Relaxed surfaces of ZrSnPt (F-43m)

Miller indices refer to the conventional cell with roughly a = 6.3 Å. A slab's termination, or an adsorbate's site, needn't be the most stable one. Unless it was free, the lattice is the bulk crystal's, which may come from another functional.

A (111) slab (4 Pt, 4 Sn and 4 Zr atoms), relaxed in r2SCAN+rVV10 with the first 6 atoms held:
12
Lattice="4.4953 0 0 -2.2476 3.893 0 0 0 27.8464" pbc="T T F"
Sn 2.248 1.298 11.17
Pt 0 0 12.088
Zr 0 2.595 13.006
Sn 0 0 14.841
Pt 0 2.595 15.758
Zr 2.248 1.298 16.676
Sn 0 2.595 7.703
Pt 2.248 1.298 8.454
Zr 0 0 9.299
Sn 0 2.595 18.514
Pt 2.248 1.298 19.479
Zr 0 0 20.221

A (100) slab (10 Pt, 10 Sn and 10 Zr atoms), relaxed in r2SCAN+rVV10:
30
Lattice="6.3573 0 0 0 6.3573 0 0 0 30.8933" pbc="T T F"
Pt 1.589 4.768 7.862
Sn 3.298 0.12 8.969
Sn 6.238 3.059 8.969
Zr 6.335 0.023 9.147
Zr 3.201 3.156 9.147
Pt 1.589 1.589 10.714
Pt 4.768 4.768 10.714
Sn 6.356 0.002 12.28
Zr 0.001 3.179 12.255
Sn 3.18 3.177 12.28
Zr 3.178 6.357 12.255
Pt 4.768 1.589 13.852
Pt 1.589 4.768 13.853
Zr 0.001 0 15.447
Sn 3.179 0 15.447
Zr 3.178 3.179 15.447
Sn 6.357 3.179 15.447
Pt 1.589 1.589 17.04
Pt 4.768 4.768 17.041
Zr 3.178 0.001 18.638
Zr 0.001 3.178 18.638
Sn 3.18 3.18 18.613
Sn 6.356 6.356 18.613
Pt 4.768 1.589 20.18
Pt 1.589 4.768 20.18
Zr 3.201 3.201 21.747
Zr 6.335 6.334 21.747
Sn 6.238 3.298 21.924
Sn 3.298 6.238 21.924
Pt 1.589 1.589 23.032

A (110) slab (7 Pt, 7 Sn and 7 Zr atoms), relaxed in r2SCAN+rVV10:
21
Lattice="4.4953 0 0 0 6.3573 0 0 0 28.4859" pbc="T T F"
Sn 0 3.278 7.29
Zr 0 0.012 7.579
Pt 2.248 1.565 7.656
Zr 2.248 3.157 9.704
Pt 0 4.786 9.747
Sn 2.248 6.311 9.784
Pt 2.248 1.575 11.999
Sn 0 3.172 11.984
Zr 0 6.355 12.003
Zr 2.248 3.169 14.243
Pt 0 4.761 14.243
Sn 2.248 6.345 14.243
Pt 2.248 1.575 16.487
Sn 0 3.172 16.502
Zr 0 6.355 16.482
Pt 0 4.786 18.738
Sn 2.248 6.311 18.702
Zr 2.248 3.157 18.782
Pt 2.248 1.565 20.83
Zr 0 0.012 20.907
Sn 0 3.278 21.196

A (331) slab (10 Pt, 10 Sn and 10 Zr atoms), relaxed in r2SCAN+rVV10 with the first 12 atoms held:
30
Lattice="4.4953 0 0 2.2476 9.7973 0 0 0 28.8554" pbc="T T F"
Sn 4.495 4.125 11.875
Pt 2.248 2.578 12.24
Zr 4.495 1.031 12.605
Sn 2.248 7.735 13.334
Pt 4.495 6.188 13.698
Zr 2.248 4.641 14.063
Sn 2.248 1.547 14.792
Pt 0 0 15.157
Zr 4.495 8.25 15.522
Sn 4.495 5.156 16.251
Pt 2.248 3.61 16.615
Zr 4.495 2.063 16.98
Sn 4.494 2.891 7.676
Pt 2.247 1.456 8.041
Zr 2.25 9.679 8.313
Sn 2.253 6.671 8.837
Pt 4.501 5.123 9.335
Zr 2.246 3.627 9.633
Sn 2.249 0.473 10.491
Pt 2.248 8.752 10.79
Zr 4.497 7.186 11.108
Sn 2.249 8.793 17.737
Pt 4.496 7.252 18.061
Zr 2.248 5.691 18.425
Sn 2.248 2.488 19.131
Pt 4.495 1.006 19.6
Zr 4.495 9.24 19.924
Sn 4.494 6.256 20.745
Pt 2.246 4.589 20.791
Zr 4.494 3.172 21.17
